Relaxed surfaces of TiRu2OsAl2 (P4/mmm)

Miller indices refer to the conventional cell with roughly a = 4.3 Å, c = 9.1 Å. A slab's termination, or an adsorbate's site, needn't be the most stable one. Unless it was free, the lattice is the bulk crystal's, which may come from another functional.

A (113) slab with N added as an adsorbate (16 Al, 1 N, 8 Os, 16 Ru and 8 Ti atoms), relaxed in RPBE with the first 24 atoms held:
49
Lattice="6.0949 0 0 3.0474 12.9558 0 0 0 21.235" pbc="T T F"
Al 3.047 2.054 6.045
Ti 6.095 2.159 6.146
Al 6.095 6.402 6.097
Ru 4.548 12.925 6.148
Ru 7.642 12.925 6.148
Os 1.607 4.277 6.185
Os 4.487 4.277 6.185
Ti 3.047 6.588 6.234
Ru 4.623 8.642 6.188
Ru 7.567 8.642 6.188
Al 3.047 10.755 6.175
Al 6.095 10.827 6.177
Ti 3.047 0 8.211
Al 6.095 0.006 8.289
Os 1.525 2.186 8.284
Os 4.57 2.186 8.284
Al 3.047 4.368 8.348
Ti 6.095 4.392 8.268
Ru 4.577 6.538 8.297
Ru 7.613 6.538 8.297
Al 3.047 8.672 8.271
Al 6.095 8.665 8.321
Ru 4.559 10.789 8.313
Ru 7.63 10.789 8.313
Al 6.095 2.204 10.442
Ru 1.513 4.377 10.423
Ru 4.582 4.376 10.421
Al 3.048 6.507 10.406
Ru 4.58 8.644 10.445
Ru 7.611 8.643 10.446
Ti 3.048 10.788 10.385
Al 6.095 10.816 10.416
Os 1.52 0.017 10.474
Os 4.576 0.017 10.475
Ti 3.046 2.228 10.503
Al 6.094 6.503 10.461
Ru 1.58 6.49 12.55
Ru 4.512 6.491 12.549
Al 3.048 8.708 12.543
Ti 6.095 0.11 12.594
Al 3.048 0.197 12.627
Ru 4.595 2.249 12.597
Ru 1.499 2.253 12.599
Al 3.05 4.317 12.555
Al 6.092 4.401 12.558
Ti 6.095 8.458 12.605
Os 4.613 10.87 12.618
Os 7.576 10.87 12.617
N 6.095 10.281 13.666

A (113) slab with N added as an adsorbate (16 Al, 1 N, 8 Os, 16 Ru and 8 Ti atoms), relaxed in RPBE with the first 24 atoms held:
49
Lattice="6.0949 0 0 3.0474 12.9558 0 0 0 21.235" pbc="T T F"
Al 3.047 2.054 6.045
Ti 6.095 2.159 6.146
Al 6.095 6.402 6.097
Ru 4.548 12.925 6.148
Ru 7.642 12.925 6.148
Os 1.607 4.277 6.185
Os 4.487 4.277 6.185
Ti 3.047 6.588 6.234
Ru 4.623 8.642 6.188
Ru 7.567 8.642 6.188
Al 3.047 10.755 6.175
Al 6.095 10.827 6.177
Ti 3.047 0 8.211
Al 6.095 0.006 8.289
Os 1.525 2.186 8.284
Os 4.57 2.186 8.284
Al 3.047 4.368 8.348
Ti 6.095 4.392 8.268
Ru 4.577 6.538 8.297
Ru 7.613 6.538 8.297
Al 3.047 8.672 8.271
Al 6.095 8.665 8.321
Ru 4.559 10.789 8.313
Ru 7.63 10.789 8.313
Al 6.095 2.214 10.449
Ru 1.511 4.375 10.417
Ru 4.583 4.374 10.416
Al 3.048 6.502 10.423
Ti 3.048 10.773 10.423
Al 6.095 10.82 10.401
Os 1.518 0.023 10.455
Os 4.576 0.024 10.454
Ti 3.046 2.218 10.497
Al 6.095 6.5 10.456
Ru 7.614 8.65 10.463
Ru 4.576 8.65 10.462
Al 3.047 4.378 12.543
Ti 6.096 8.569 12.544
Al 3.048 0.022 12.576
Ti 6.093 0.235 12.618
Ru 1.551 2.229 12.592
Ru 4.544 2.229 12.592
Al 6.094 4.339 12.556
Ru 1.522 6.462 12.557
Ru 4.572 6.462 12.556
Al 3.048 8.538 12.575
Os 4.541 10.808 12.631
Os 7.649 10.808 12.63
N 3.048 11.401 13.672

A (113) slab (16 Al, 8 Os, 16 Ru and 8 Ti atoms), relaxed in RPBE with the first 24 atoms held:
48
Lattice="6.0949 0 0 3.0474 12.9558 0 0 0 21.235" pbc="T T F"
Al 3.047 2.054 6.045
Ti 6.095 2.159 6.146
Al 6.095 6.402 6.097
Ru 4.548 12.925 6.148
Ru 7.642 12.925 6.148
Os 1.607 4.277 6.185
Os 4.487 4.277 6.185
Ti 3.047 6.588 6.234
Ru 4.623 8.642 6.188
Ru 7.567 8.642 6.188
Al 3.047 10.755 6.175
Al 6.095 10.827 6.177
Ti 3.047 0 8.211
Al 6.095 0.006 8.289
Os 1.525 2.186 8.284
Os 4.57 2.186 8.284
Al 3.047 4.368 8.348
Ti 6.095 4.392 8.268
Ru 4.577 6.538 8.297
Ru 7.613 6.538 8.297
Al 3.047 8.672 8.271
Al 6.095 8.665 8.321
Ru 4.559 10.789 8.313
Ru 7.63 10.789 8.313
Al 6.094 2.192 10.446
Ru 1.513 4.364 10.42
Ru 4.583 4.364 10.419
Al 3.047 6.488 10.419
Ru 4.566 8.618 10.439
Ru 7.625 8.618 10.439
Al 6.095 10.788 10.384
Os 1.524 0.014 10.45
Os 4.571 0.014 10.451
Ti 3.046 2.201 10.526
Al 6.096 6.482 10.467
Ti 3.048 10.762 10.464
Ru 1.574 6.515 12.549
Ru 4.52 6.515 12.547
Ti 6.095 8.565 12.506
Os 4.662 10.882 12.547
Os 7.529 10.884 12.546
Ti 6.096 0.036 12.589
Ru 1.494 2.235 12.588
Ru 4.599 2.235 12.588
Al 3.049 4.328 12.557
Al 6.093 4.406 12.557
Al 3.047 8.757 12.642
Al 3.048 0.154 12.686
